Relaxed structures: Zn0.5Cd0.5Se/Hg0.125Zn0.125Cd0.3125Mg0.4375Se on InP(001)

Each layer is strained to the substrate's lattice, and an alloy is one quasirandom cell.

Bulk Hg0.125Zn0.125Cd0.3125Mg0.4375Se, strained in its (001) plane (5 Cd, 2 Hg, 7 Mg, 16 Se and 2 Zn atoms), relaxed in r2SCAN+rVV10:
32
Lattice="8.3226 0 0 0 8.3226 0 0 0 12.2343" pbc="T T T"
Cd 8.285 0.045 0.697
Mg 4.196 0.051 0.699
Mg 4.209 4.123 0.711
Mg 8.277 4.11 0.719
Se 2.082 4.173 2.126
Se 2.129 8.306 2.192
Se 6.182 0.01 2.31
Se 6.242 4.154 2.271
Hg 2.102 2.099 3.789
Mg 6.237 2.091 3.775
Cd 2.09 6.216 3.807
Mg 6.239 6.238 3.794
Se 8.26 2.081 5.314
Se 4.238 2.153 5.355
Se 4.214 6.168 5.379
Se 8.274 6.235 5.351
Hg 4.181 0.016 6.927
Cd 8.313 0.02 6.936
Mg 4.162 4.141 6.944
Cd 8.286 4.133 6.959
Se 2.073 0.099 8.545
Se 2.121 4.05 8.473
Se 6.168 4.113 8.53
Se 6.261 0.067 8.592
Zn 2.093 2.1 9.969
Zn 6.218 2.107 9.956
Cd 2.108 6.213 9.988
Mg 6.237 6.237 9.967
Se 8.31 2.135 11.305
Se 4.163 2.09 11.359
Se 4.237 6.245 11.533
Se 8.267 6.176 11.476

A superlattice of the two layers (19 Cd, 3 Hg, 12 Mg, 48 Se and 14 Zn atoms), relaxed in r2SCAN:
96
Lattice="8.3226 0 0 0 8.3226 0 0 0 35.9438" pbc="T T T"
Zn 0.022 0.018 0.751
Cd 4.139 0.006 0.776
Cd 0.02 4.159 0.753
Cd 4.138 4.158 0.793
Se 6.369 0.101 2.2
Se 6.252 4.071 2.349
Se 1.957 8.316 2.268
Se 2.068 4.174 2.411
Zn 2.043 2.046 3.674
Zn 6.288 2.043 3.695
Zn 2.041 6.283 3.702
Cd 6.295 6.294 3.745
Se 4.157 1.957 4.963
Se 0.013 2.077 5.094
Se 4.037 6.354 5.109
Se 0.139 6.241 5.242
Zn 0.039 0.042 6.501
Zn 4.119 0.042 6.491
Zn 0.038 4.115 6.511
Cd 4.112 4.108 6.503
Se 6.241 0.006 7.762
Se 2.079 0.125 7.894
Se 6.355 4.161 7.898
Se 1.955 4.047 8.033
Zn 2.044 2.038 9.431
Cd 6.3 2.033 9.448
Cd 2.032 6.295 9.426
Cd 6.297 6.296 9.438
Se 4.047 2.063 10.82
Se 0.134 1.938 10.977
Se 4.16 6.248 10.962
Se 0.007 6.364 11.118
Zn 0.047 0.036 12.54
Cd 4.102 0.045 12.514
Cd 0.051 4.105 12.484
Cd 4.095 4.105 12.473
Se 6.337 0.134 13.919
Se 6.227 4.028 13.994
Se 1.976 0.006 14.086
Se 2.081 4.155 14.161
Zn 6.247 2.06 15.431
Cd 6.241 6.265 15.38
Zn 2.068 2.062 15.473
Zn 2.064 6.26 15.46
Se 4.175 2.059 16.804
Se 8.299 2.123 16.807
Se 0.076 6.19 16.882
Se 4.067 6.257 16.879
Mg 4.171 0.014 18.349
Mg 4.175 4.144 18.316
Cd 8.295 0.019 18.395
Mg 8.299 4.137 18.381
Se 2.093 4.179 19.784
Se 6.219 4.173 19.867
Se 2.142 8.304 19.877
Se 6.161 8.303 19.951
Hg 2.112 2.108 21.445
Mg 6.228 2.096 21.371
Mg 6.225 6.219 21.433
Cd 2.096 6.212 21.472
Se 8.241 2.09 22.925
Se 4.262 2.155 22.984
Se 4.223 6.156 23.03
Se 8.26 6.238 22.983
Hg 4.191 0.017 24.556
Cd 8.309 0.034 24.557
Mg 4.17 4.126 24.576
Cd 8.286 4.133 24.583
Se 2.127 4.05 26.088
Se 2.075 0.106 26.163
Se 6.266 0.066 26.227
Se 6.169 4.108 26.152
Zn 2.105 2.106 27.59
Zn 6.219 2.11 27.583
Cd 2.111 6.214 27.603
Mg 6.223 6.225 27.577
Se 8.317 2.153 28.914
Se 4.168 2.102 28.991
Se 8.258 6.166 29.071
Se 4.239 6.23 29.151
Mg 4.202 0.041 30.527
Cd 8.276 0.045 30.505
Mg 4.209 4.129 30.588
Mg 8.289 4.119 30.564
Se 2.072 4.181 31.983
Se 2.123 8.305 31.981
Se 6.19 0.017 32.129
Se 6.268 4.145 32.133
Hg 2.067 2.076 33.601
Mg 6.279 2.072 33.627
Cd 2.057 6.25 33.631
Mg 6.272 6.254 33.614
Se 4.224 2.091 35.127
Se 4.219 6.235 35.127
Se 8.287 1.975 35.214
Se 8.274 6.358 35.223
